Relaxed structures from a DFT study of CH3C(CH3)N adsorbed on Ni/Si-terminated NiSi(111)

They can include metastable forms and reference structures, such as a clean host or a free molecule. Learned potentials proposed many of the starting structures, and made any amorphous part.

A slab (C3H6NNi42Si48), relaxed in rev-vdW-DF2 with the first 51 atoms held:
100
Lattice="12.2077 0 0 -3.6401 9.4845 0 0 0 25" pbc="T T F"
Si 10.925 0.632 6
Si 5.643 3.794 6
Si 0.36 6.955 6
Ni 10.224 2.833 6.214
Ni 4.942 5.995 6.214
Ni -0.341 9.156 6.214
Si 5.426 0.475 6.349
Si 0.144 3.637 6.349
Si 7.069 6.798 6.349
Si 1.746 1.488 6.425
Si 8.671 4.65 6.425
Si 3.389 7.811 6.425
Ni 3.874 2.291 6.56
Ni -1.409 5.453 6.56
Ni 5.516 8.614 6.56
Si 8.455 1.331 6.774
Si 3.172 4.492 6.774
Si -2.11 7.654 6.774
Ni 6.365 2.25 7.511
Ni 1.083 5.412 7.511
Ni 8.008 8.573 7.511
Ni -0.119 1.743 7.78
Ni 6.806 4.905 7.78
Ni 1.523 8.066 7.78
Si 9.998 2.662 8.517
Si 4.716 5.824 8.517
Si -0.567 8.985 8.517
Ni 2.372 1.702 8.731
Ni 9.297 4.863 8.731
Ni 4.015 8.025 8.731
Si 6.102 0.357 8.942
Si 4.499 2.505 8.866
Si 0.82 3.518 8.942
Si -0.783 5.667 8.866
Si 7.745 6.68 8.942
Si 6.142 8.828 8.866
Ni 8.229 1.16 9.077
Ni 2.947 4.321 9.077
Ni -2.336 7.483 9.077
Si 0.603 0.2 9.291
Si 7.528 3.361 9.291
Si 2.246 6.522 9.291
Ni 10.721 1.119 10.028
Ni 5.438 4.28 10.028
Ni 0.156 7.441 10.028
Ni 4.236 0.612 10.296
Ni -1.046 3.773 10.296
Ni 5.879 6.934 10.296
Si 2.147 1.531 11.033
Si 9.072 4.692 11.033
Si 3.789 7.854 11.033
Ni 1.451 3.72 11.205
Ni 8.371 6.872 11.219
Ni 6.68 0.572 11.404
Si 8.842 1.328 11.428
Si 5.165 2.39 11.42
Si 3.578 4.5 11.398
Si -1.7 7.648 11.415
Si -0.105 5.522 11.499
Si 6.829 8.688 11.464
Ni 0.392 0.004 11.573
Ni 7.324 3.161 11.577
Ni 2.029 6.314 11.572
Si -0.293 2.232 11.772
Si 6.615 5.386 11.784
Si 1.311 8.508 11.798
Ni 4.486 6.274 12.514
Ni -0.804 9.443 12.531
Ni 9.769 3.13 12.56
Ni 3.265 2.64 12.814
Ni 4.94 8.9 12.817
Ni -1.993 5.775 12.859
Ni 5.699 2.628 13.581
Si 1.277 3.468 13.62
Si 8.205 6.616 13.634
Ni 0.443 5.68 13.729
Ni 7.374 8.838 13.707
Si 2.583 6.41 13.941
Si 4.324 0.905 13.992
Si 9.613 1.198 13.964
Ni -0.431 1.851 13.957
Si 7.879 3.267 13.976
Si 4.196 4.426 14.034
Ni 6.418 5.047 13.98
Ni 1.123 8.155 14.01
Si -2.7 9.477 13.956
Si 6.67 0.077 14.064
Si -1.077 7.555 14.055
Si -1.075 4.053 14.227
Si 5.838 7.23 14.185
N 8.385 1.91 15.028
C 7.442 0.978 15.699
H 5.893 2.51 16.009
H 5.344 8.932 16.077
C 8.193 0.004 16.603
C 6.424 1.719 16.559
H 5.672 1.02 16.956
H 3.853 8.756 17.035
H 8.677 0.555 17.427
H 6.943 2.196 17.41

A slab (C3H6NNi42Si48), relaxed in rev-vdW-DF2 with the first 51 atoms held:
100
Lattice="12.2077 0 0 -3.6401 9.4845 0 0 0 25" pbc="T T F"
Si 10.925 0.632 6
Si 5.643 3.794 6
Si 0.36 6.955 6
Ni 10.224 2.833 6.214
Ni 4.942 5.995 6.214
Ni -0.341 9.156 6.214
Si 5.426 0.475 6.349
Si 0.144 3.637 6.349
Si 7.069 6.798 6.349
Si 1.746 1.488 6.425
Si 8.671 4.65 6.425
Si 3.389 7.811 6.425
Ni 3.874 2.291 6.56
Ni -1.409 5.453 6.56
Ni 5.516 8.614 6.56
Si 8.455 1.331 6.774
Si 3.172 4.492 6.774
Si -2.11 7.654 6.774
Ni 6.365 2.25 7.511
Ni 1.083 5.412 7.511
Ni 8.008 8.573 7.511
Ni -0.119 1.743 7.78
Ni 6.806 4.905 7.78
Ni 1.523 8.066 7.78
Si 9.998 2.662 8.517
Si 4.716 5.824 8.517
Si -0.567 8.985 8.517
Ni 2.372 1.702 8.731
Ni 9.297 4.863 8.731
Ni 4.015 8.025 8.731
Si 6.102 0.357 8.942
Si 4.499 2.505 8.866
Si 0.82 3.518 8.942
Si -0.783 5.667 8.866
Si 7.745 6.68 8.942
Si 6.142 8.828 8.866
Ni 8.229 1.16 9.077
Ni 2.947 4.321 9.077
Ni -2.336 7.483 9.077
Si 0.603 0.2 9.291
Si 7.528 3.361 9.291
Si 2.246 6.522 9.291
Ni 10.721 1.119 10.028
Ni 5.438 4.28 10.028
Ni 0.156 7.441 10.028
Ni 4.236 0.612 10.296
Ni -1.046 3.773 10.296
Ni 5.879 6.934 10.296
Si 2.147 1.531 11.033
Si 9.072 4.692 11.033
Si 3.789 7.854 11.033
Ni 6.715 0.552 11.222
Ni 1.447 3.737 11.242
Ni 8.36 6.867 11.223
Si 8.839 1.324 11.418
Si 3.583 4.512 11.415
Si -1.712 7.645 11.419
Si 5.176 2.365 11.485
Si -0.113 5.528 11.499
Si 6.797 8.679 11.51
Ni 0.379 0.001 11.584
Ni 7.319 3.164 11.594
Ni 2.016 6.329 11.589
Si -0.272 2.228 11.713
Si 6.582 5.389 11.786
Si 1.338 8.552 11.796
Ni 9.803 3.096 12.462
Ni -0.788 9.435 12.528
Ni 4.464 6.308 12.56
Ni 3.291 2.616 12.848
Ni -2.015 5.728 12.859
Ni 4.929 8.992 12.932
Si 8.164 6.578 13.604
Si 6.549 0.304 13.661
Ni 5.728 2.536 13.716
Si 1.256 3.434 13.659
Ni -0.365 1.758 13.838
Ni 0.399 5.627 13.754
Ni 7.361 8.814 13.751
Si 9.624 1.264 14.018
Si 7.824 3.34 13.991
Si 4.176 4.396 14.044
Ni 6.36 5.062 13.979
Si 2.538 6.346 13.952
Si -1.052 7.509 14.017
Ni 1.137 8.17 13.979
Si -2.685 9.374 13.956
Si 4.205 0.903 14.215
Si -1.183 3.984 14.263
Si 5.802 7.252 14.264
N 8.911 2.527 15.163
C 9.943 3.362 15.847
H 8.687 5.164 15.976
H 11.233 1.647 16.337
C 9.306 4.518 16.614
C 10.769 2.52 16.821
H 10.091 5.14 17.072
H -0.633 3.127 17.262
H 8.662 4.121 17.416
H 10.118 2.156 17.634

A slab (C3H6NNi42Si48), relaxed in rev-vdW-DF2 with the first 51 atoms held:
100
Lattice="12.2077 0 0 -3.6401 9.4845 0 0 0 25" pbc="T T F"
Si 10.925 0.632 6
Si 5.643 3.794 6
Si 0.36 6.955 6
Ni 10.224 2.833 6.214
Ni 4.942 5.995 6.214
Ni -0.341 9.156 6.214
Si 5.426 0.475 6.349
Si 0.144 3.637 6.349
Si 7.069 6.798 6.349
Si 1.746 1.488 6.425
Si 8.671 4.65 6.425
Si 3.389 7.811 6.425
Ni 3.874 2.291 6.56
Ni -1.409 5.453 6.56
Ni 5.516 8.614 6.56
Si 8.455 1.331 6.774
Si 3.172 4.492 6.774
Si -2.11 7.654 6.774
Ni 6.365 2.25 7.511
Ni 1.083 5.412 7.511
Ni 8.008 8.573 7.511
Ni -0.119 1.743 7.78
Ni 6.806 4.905 7.78
Ni 1.523 8.066 7.78
Si 9.998 2.662 8.517
Si 4.716 5.824 8.517
Si -0.567 8.985 8.517
Ni 2.372 1.702 8.731
Ni 9.297 4.863 8.731
Ni 4.015 8.025 8.731
Si 6.102 0.357 8.942
Si 4.499 2.505 8.866
Si 0.82 3.518 8.942
Si -0.783 5.667 8.866
Si 7.745 6.68 8.942
Si 6.142 8.828 8.866
Ni 8.229 1.16 9.077
Ni 2.947 4.321 9.077
Ni -2.336 7.483 9.077
Si 0.603 0.2 9.291
Si 7.528 3.361 9.291
Si 2.246 6.522 9.291
Ni 10.721 1.119 10.028
Ni 5.438 4.28 10.028
Ni 0.156 7.441 10.028
Ni 4.236 0.612 10.296
Ni -1.046 3.773 10.296
Ni 5.879 6.934 10.296
Si 2.147 1.531 11.033
Si 9.072 4.692 11.033
Si 3.789 7.854 11.033
Ni 6.722 0.556 11.213
Ni 1.456 3.726 11.207
Ni 8.367 6.869 11.227
Si 8.851 1.343 11.407
Si 3.586 4.521 11.41
Si -1.706 7.666 11.416
Si 5.169 2.365 11.475
Si -0.111 5.528 11.498
Si 6.813 8.681 11.497
Ni 0.383 0.008 11.583
Ni 7.312 3.159 11.577
Ni 2.023 6.331 11.574
Si -0.29 2.237 11.777
Si 6.587 5.393 11.796
Si 1.325 8.548 11.795
Ni -0.797 9.464 12.547
Ni 9.755 3.132 12.557
Ni 4.478 6.316 12.561
Ni 3.288 2.632 12.84
Ni -2.01 5.778 12.867
Ni 4.931 8.96 12.882
Si 6.528 0.277 13.604
Si 1.279 3.485 13.607
Si 8.17 6.623 13.629
Ni 5.734 2.563 13.682
Ni 0.429 5.705 13.724
Ni 7.374 8.854 13.742
Si 7.862 3.417 13.932
Si 2.56 6.413 13.944
Si 0.946 0.038 13.954
Si 9.607 1.215 13.963
Ni -0.441 1.876 13.967
Si 4.18 4.417 14.039
Ni 6.367 5.092 14.008
Si -1.08 7.57 14.026
Ni 1.117 8.209 13.987
Si 4.211 0.947 14.229
Si -1.073 4.073 14.251
Si 5.804 7.282 14.283
N 8.562 2.188 15.167
C 8.418 2.045 16.45
H 7.217 3.832 16.649
H 9.99 0.598 16.716
H 4.707 9.467 16.965
C 9.005 0.855 17.137
C 7.627 3.016 17.259
H 6.795 2.488 17.757
H 8.261 3.434 18.059
H 9.089 1.012 18.22

A slab (C3H6NNi42Si48), relaxed in rev-vdW-DF2 with the first 51 atoms held:
100
Lattice="12.2077 0 0 -3.6401 9.4845 0 0 0 25" pbc="T T F"
Si 10.925 0.632 6
Si 5.643 3.794 6
Si 0.36 6.955 6
Ni 10.224 2.833 6.214
Ni 4.942 5.995 6.214
Ni -0.341 9.156 6.214
Si 5.426 0.475 6.349
Si 0.144 3.637 6.349
Si 7.069 6.798 6.349
Si 1.746 1.488 6.425
Si 8.671 4.65 6.425
Si 3.389 7.811 6.425
Ni 3.874 2.291 6.56
Ni -1.409 5.453 6.56
Ni 5.516 8.614 6.56
Si 8.455 1.331 6.774
Si 3.172 4.492 6.774
Si -2.11 7.654 6.774
Ni 6.365 2.25 7.511
Ni 1.083 5.412 7.511
Ni 8.008 8.573 7.511
Ni -0.119 1.743 7.78
Ni 6.806 4.905 7.78
Ni 1.523 8.066 7.78
Si 9.998 2.662 8.517
Si 4.716 5.824 8.517
Si -0.567 8.985 8.517
Ni 2.372 1.702 8.731
Ni 9.297 4.863 8.731
Ni 4.015 8.025 8.731
Si 6.102 0.357 8.942
Si 4.499 2.505 8.866
Si 0.82 3.518 8.942
Si -0.783 5.667 8.866
Si 7.745 6.68 8.942
Si 6.142 8.828 8.866
Ni 8.229 1.16 9.077
Ni 2.947 4.321 9.077
Ni -2.336 7.483 9.077
Si 0.603 0.2 9.291
Si 7.528 3.361 9.291
Si 2.246 6.522 9.291
Ni 10.721 1.119 10.028
Ni 5.438 4.28 10.028
Ni 0.156 7.441 10.028
Ni 4.236 0.612 10.296
Ni -1.046 3.773 10.296
Ni 5.879 6.934 10.296
Si 2.147 1.531 11.033
Si 9.072 4.692 11.033
Si 3.789 7.854 11.033
Ni 6.722 0.556 11.213
Ni 1.456 3.726 11.207
Ni 8.367 6.869 11.227
Si 8.851 1.343 11.408
Si 3.586 4.521 11.41
Si -1.706 7.666 11.416
Si 5.17 2.365 11.475
Si -0.111 5.528 11.498
Si 6.814 8.681 11.497
Ni 0.383 0.008 11.583
Ni 7.312 3.159 11.577
Ni 2.024 6.331 11.574
Si -0.29 2.237 11.777
Si 6.587 5.393 11.796
Si 1.325 8.548 11.795
Ni -0.797 9.465 12.547
Ni 9.755 3.132 12.556
Ni 4.478 6.316 12.561
Ni 3.288 2.632 12.84
Ni -2.01 5.778 12.867
Ni 4.932 8.96 12.882
Si 6.529 0.278 13.604
Si 1.279 3.485 13.607
Si 8.17 6.623 13.629
Ni 5.734 2.564 13.682
Ni 0.429 5.705 13.724
Ni 7.375 8.854 13.742
Si 7.863 3.417 13.932
Si 2.56 6.413 13.944
Si 0.946 0.038 13.954
Si 9.607 1.215 13.963
Ni -0.441 1.876 13.967
Si 4.18 4.418 14.039
Ni 6.367 5.092 14.008
Si -1.08 7.57 14.026
Ni 1.118 8.209 13.988
Si 4.212 0.947 14.229
Si -1.072 4.073 14.251
Si 5.805 7.282 14.283
N 8.563 2.19 15.167
C 8.421 2.048 16.451
H 9.998 0.608 16.722
H 7.24 3.847 16.653
H 4.717 9.467 16.957
C 9.008 0.859 17.137
C 7.631 3.02 17.259
H 6.784 2.497 17.736
H 8.256 3.419 18.075
H 9.085 1.011 18.221

A slab (C3H6NNi42Si48), relaxed in rev-vdW-DF2 with the first 51 atoms held:
100
Lattice="12.2077 0 0 -3.6401 9.4845 0 0 0 25" pbc="T T F"
Si 10.925 0.632 6
Si 5.643 3.794 6
Si 0.36 6.955 6
Ni 10.224 2.833 6.214
Ni 4.942 5.995 6.214
Ni -0.341 9.156 6.214
Si 5.426 0.475 6.349
Si 0.144 3.637 6.349
Si 7.069 6.798 6.349
Si 1.746 1.488 6.425
Si 8.671 4.65 6.425
Si 3.389 7.811 6.425
Ni 3.874 2.291 6.56
Ni -1.409 5.453 6.56
Ni 5.516 8.614 6.56
Si 8.455 1.331 6.774
Si 3.172 4.492 6.774
Si -2.11 7.654 6.774
Ni 6.365 2.25 7.511
Ni 1.083 5.412 7.511
Ni 8.008 8.573 7.511
Ni -0.119 1.743 7.78
Ni 6.806 4.905 7.78
Ni 1.523 8.066 7.78
Si 9.998 2.662 8.517
Si 4.716 5.824 8.517
Si -0.567 8.985 8.517
Ni 2.372 1.702 8.731
Ni 9.297 4.863 8.731
Ni 4.015 8.025 8.731
Si 6.102 0.357 8.942
Si 4.499 2.505 8.866
Si 0.82 3.518 8.942
Si -0.783 5.667 8.866
Si 7.745 6.68 8.942
Si 6.142 8.828 8.866
Ni 8.229 1.16 9.077
Ni 2.947 4.321 9.077
Ni -2.336 7.483 9.077
Si 0.603 0.2 9.291
Si 7.528 3.361 9.291
Si 2.246 6.522 9.291
Ni 10.721 1.119 10.028
Ni 5.438 4.28 10.028
Ni 0.156 7.441 10.028
Ni 4.236 0.612 10.296
Ni -1.046 3.773 10.296
Ni 5.879 6.934 10.296
Si 2.147 1.531 11.033
Si 9.072 4.692 11.033
Si 3.789 7.854 11.033
Ni 6.726 0.558 11.225
Ni 1.453 3.723 11.179
Ni 8.365 6.895 11.242
Si 8.859 1.356 11.406
Si 3.579 4.509 11.411
Si -1.705 7.677 11.401
Si 6.818 8.705 11.443
Si 5.164 2.369 11.49
Si -0.109 5.528 11.481
Ni 0.391 0.045 11.639
Ni 7.304 3.167 11.575
Ni 2.022 6.33 11.584
Si -0.314 2.244 11.814
Si 6.602 5.385 11.791
Si 1.322 8.551 11.794
Ni 4.486 6.304 12.536
Ni 9.783 3.139 12.564
Ni -0.809 9.46 12.556
Ni 3.263 2.632 12.849
Ni -2.001 5.776 12.823
Ni 4.936 8.943 12.84
Si 1.287 3.6 13.535
Si 6.555 0.305 13.625
Si 8.175 6.564 13.63
Ni 5.712 2.541 13.716
Ni 0.435 5.743 13.727
Ni 7.339 8.809 13.653
Si 7.848 3.219 13.937
Si 9.479 1.246 14.018
Ni -0.528 1.951 14.049
Si 4.193 4.426 14.038
Ni 6.407 5.025 13.986
Si 2.588 6.4 13.951
Si -1.033 7.527 14.025
Ni 1.156 8.217 13.99
Si -2.708 9.247 14.028
Si 4.185 0.938 14.201
Si 5.813 7.227 14.246
Si -1.119 4.152 14.26
N 0.761 1.081 15.226
C 1.175 1.292 16.431
H -1.263 8.972 16.534
H -0.145 2.958 16.788
H 1.586 3.3 17.012
C 2.041 0.317 17.171
C 0.798 2.54 17.167
H 2.922 0.827 17.59
H -2.165 9.39 18.024
H 0.727 2.361 18.249
